Relaxed crystal structures

Ge3O5(O2) (P1), no spin, relaxed in r2SCAN:
{"group": "P1", "cell": {"a": 5.067, "b": 5.145, "c": 6.281, "alpha": 97.25, "beta": 82.96, "gamma": 120.83}, "sites": [["Ge", "1a", 0.4511, 0, 0.3333], ["Ge", "1a", -0.012, 0.4677, 0.6323], ["Ge", "1a", 0.4885, 0.5505, -0.0563], ["O", "1a", 0.4216, 0.3233, 0.2966], ["O", "1a", 0.2482, 0.2383, 0.1036], ["O", "1a", 0.7081, 0.1087, 0.5324], ["O", "1a", 0.8485, 0.5902, 0.8679], ["O", "1a", 0.2918, 0.4436, 0.711], ["O", "1a", 0.0957, 0.7098, 0.4276], ["O", "1a", 0.5616, 0.8942, 0.0794]]}
